Relaxed structures: In0.4375Ga0.5625As0.25P0.75/In0.375Al0.5625Ga0.0625As on In0.25Al0.75As(001)

Each layer is strained to the substrate's lattice, and an alloy is one quasirandom cell.

Bulk In0.4375Ga0.5625As0.25P0.75, strained in its (001) plane (4 As, 9 Ga, 7 In and 12 P atoms), relaxed in r2SCAN+rVV10:
32
Lattice="8.1614 0 0 0 8.1614 0 0 0 11.1854" pbc="T T T"
In 8.096 8.111 0.642
In 8.135 4.144 0.685
In 4.098 4.177 0.726
Ga 4.15 8.056 0.681
P 6.022 8.034 2.11
As 2.138 8.062 2.079
P 2.027 4.187 2.205
P 6.128 4.194 2.225
In 6.084 2.001 3.522
Ga 6.097 6.149 3.539
In 2.078 2.045 3.585
Ga 2.067 6.12 3.584
P 8.131 6.225 4.81
P 4.119 6.119 4.916
P 8.139 1.934 4.991
P 4.108 2.047 5.101
Ga 4.154 4.128 6.301
In 8.096 4.134 6.281
Ga 4.146 8.118 6.288
Ga 8.093 8.106 6.262
As 2.032 8.056 7.566
As 2.142 4.189 7.675
P 6.126 8.139 7.655
P 6.022 4.096 7.757
Ga 6.121 2.015 9.004
Ga 6.096 6.143 9.018
In 2.029 2.006 9.079
Ga 2.074 6.162 9.084
P 8.149 6.116 10.271
P 8.033 2.055 10.412
P 4.103 6.218 10.381
As 4.195 1.943 10.531

A superlattice of the two layers (14 Al, 29 As, 13 Ga, 21 In and 19 P atoms), relaxed in r2SCAN:
96
Lattice="8.1614 0 0 0 8.1614 0 0 0 34.3841" pbc="T T T"
Ga 4.164 8.111 0.649
In 8.138 4.131 0.728
In 8.101 8.125 0.668
In 4.107 4.118 0.765
As 2.159 8.069 2.071
P 6.014 8.065 2.116
P 2.035 4.185 2.227
P 6.131 4.18 2.261
Ga 6.089 6.162 3.538
In 2.08 2.039 3.598
In 6.087 2.001 3.564
Ga 2.081 6.129 3.586
P 8.133 6.232 4.802
P 4.121 6.124 4.926
P 8.149 1.936 5.01
P 4.101 2.049 5.121
Ga 4.152 4.133 6.314
In 8.1 4.143 6.287
Ga 4.145 8.12 6.298
Ga 8.097 8.104 6.265
As 2.03 8.054 7.567
As 2.142 4.193 7.689
P 6.13 8.14 7.652
P 6.023 4.098 7.764
Ga 6.12 2.01 9.006
Ga 6.094 6.151 9.015
In 2.025 2 9.081
Ga 2.071 6.171 9.09
P 8.144 6.121 10.268
P 8.03 2.048 10.411
P 4.102 6.236 10.377
As 4.193 1.921 10.53
In 8.092 8.106 11.832
In 8.129 4.143 11.855
In 4.092 4.175 11.862
Ga 4.146 8.049 11.901
P 2.038 4.182 13.339
P 6.036 8.023 13.323
As 2.114 8.054 13.293
P 6.104 4.198 13.362
In 6.081 2.028 14.677
Ga 6.095 6.11 14.731
In 2.069 2.072 14.755
Ga 2.052 6.075 14.759
P 8.131 6.044 16.014
P 4.099 6.109 16.098
P 8.123 2.117 16.155
P 4.111 2.036 16.261
Al 8.104 4.111 17.418
Al 4.115 8.123 17.45
Al 4.12 4.107 17.451
In 8.109 8.122 17.505
As 2.026 4.108 18.706
As 6.117 4.105 18.914
As 2.154 8.141 18.856
As 5.984 8.145 19.041
In 2.075 2.092 20.344
Al 6.083 2.078 20.358
In 2.076 6.074 20.393
Al 6.084 6.088 20.393
As 8.066 2.042 21.777
As 8.064 6.12 21.806
As 4.175 2.156 21.897
As 4.18 6.011 21.924
In 4.108 0.008 23.393
In 8.136 0.006 23.394
Al 4.109 4.078 23.398
In 8.133 4.074 23.399
As 2.147 4.072 24.87
As 6.01 4.079 24.915
As 2.041 0.001 24.986
As 6.123 0.001 25.033
Al 2.076 2.072 26.319
Al 6.094 2.076 26.317
Ga 2.079 6.083 26.32
Al 6.097 6.086 26.319
As 8.154 2.169 27.634
As 4.098 2.045 27.744
As 8.153 5.999 27.654
As 4.104 6.117 27.761
Al 4.118 0.01 29.137
In 8.116 0.011 29.102
Al 4.108 4.072 29.144
Al 8.132 4.072 29.164
As 2.13 0.022 30.502
As 2.052 4.061 30.458
As 6.101 4.068 30.617
As 6.025 0.017 30.685
In 2.083 6.117 32.037
Al 6.094 6.11 32.025
In 2.088 2.047 32.107
Al 6.092 2.055 32.087
As 8.066 6.107 33.435
As 8.066 2.065 33.525
As 4.197 1.978 33.647
As 4.193 6.173 33.552
